Relaxed crystal structures

BaSrCaF6 (P3m1), relaxed in r2SCAN:
{"group": "P3m1", "cell": {"a": 4.126, "c": 10.038}, "sites": [["Sr", "1a", 0, 0, 0], ["Ba", "1c", "2/3", "1/3", 0.3543], ["Ca", "1b", "1/3", "2/3", 0.6885], ["F", "1a", 0, 0, 0.2514], ["F", "1a", 0, 0, 0.7547], ["F", "1c", "2/3", "1/3", 0.0819], ["F", "1c", "2/3", "1/3", 0.6207], ["F", "1b", "1/3", "2/3", 0.4581], ["F", "1b", "1/3", "2/3", 0.9171]]}

BaSrCdF6 (P3m1), relaxed in r2SCAN:
{"group": "P3m1", "cell": {"a": 4.123, "c": 9.939}, "sites": [["Sr", "1a", 0, 0, 0], ["Ba", "1c", "2/3", "1/3", 0.3587], ["Cd", "1b", "1/3", "2/3", 0.6909], ["F", "1a", 0, 0, 0.2543], ["F", "1a", 0, 0, 0.7537], ["F", "1c", "2/3", "1/3", 0.083], ["F", "1c", "2/3", "1/3", 0.6258], ["F", "1b", "1/3", "2/3", 0.4633], ["F", "1b", "1/3", "2/3", 0.9169]]}

KSrLaF6 (Imm2), relaxed in r2SCAN:
{"group": "Imm2", "cell": {"a": 4.151, "b": 5.928, "c": 12.289}, "sites": [["Sr", "2a", 0, 0, 0], ["La", "2a", 0, 0, 0.3288], ["K", "2a", 0, 0, 0.6619], ["F", "4d", 0, 0.2253, 0.1698], ["F", "4d", 0, 0.2587, 0.4829], ["F", "4d", 0, 0.2731, 0.838]]}

KSrYF6 (Imm2), relaxed in r2SCAN:
{"group": "Imm2", "cell": {"a": 4.002, "b": 5.849, "c": 11.933}, "sites": [["Sr", "2a", 0, 0, 0], ["Y", "2a", 0, 0, 0.3301], ["K", "2a", 0, 0, 0.6655], ["F", "4d", 0, 0.2192, 0.1787], ["F", "4d", 0, 0.2479, 0.4791], ["F", "4d", 0, 0.2873, 0.8381]]}

BaSrHgF6 (P3m1), relaxed in r2SCAN:
{"group": "P3m1", "cell": {"a": 4.159, "c": 10.022}, "sites": [["Sr", "1a", 0, 0, 0], ["Ba", "1c", "2/3", "1/3", 0.3528], ["Hg", "1b", "1/3", "2/3", 0.6879], ["F", "1a", 0, 0, 0.251], ["F", "1a", 0, 0, 0.7557], ["F", "1c", "2/3", "1/3", 0.0807], ["F", "1c", "2/3", "1/3", 0.618], ["F", "1b", "1/3", "2/3", 0.4535], ["F", "1b", "1/3", "2/3", 0.9202]]}

SrHg2F6 (P-3m1), relaxed in r2SCAN:
{"group": "P-3m1", "cell": {"a": 3.994, "c": 9.682}, "sites": [["Sr", "1a", 0, 0, 0], ["Hg", "2d", "1/3", "2/3", 0.6608], ["F", "2c", 0, 0, 0.2589], ["F", "2d", "1/3", "2/3", 0.4177], ["F", "2d", "1/3", "2/3", 0.9092]]}

SrHgCdF6 (P3m1), relaxed in r2SCAN:
{"group": "P3m1", "cell": {"a": 3.956, "c": 9.598}, "sites": [["Sr", "1a", 0, 0, 0], ["Hg", "1c", "2/3", "1/3", 0.346], ["Cd", "1b", "1/3", "2/3", 0.6648], ["F", "1a", 0, 0, 0.2627], ["F", "1a", 0, 0, 0.739], ["F", "1c", "2/3", "1/3", 0.093], ["F", "1c", "2/3", "1/3", 0.592], ["F", "1b", "1/3", "2/3", 0.428], ["F", "1b", "1/3", "2/3", 0.9053]]}
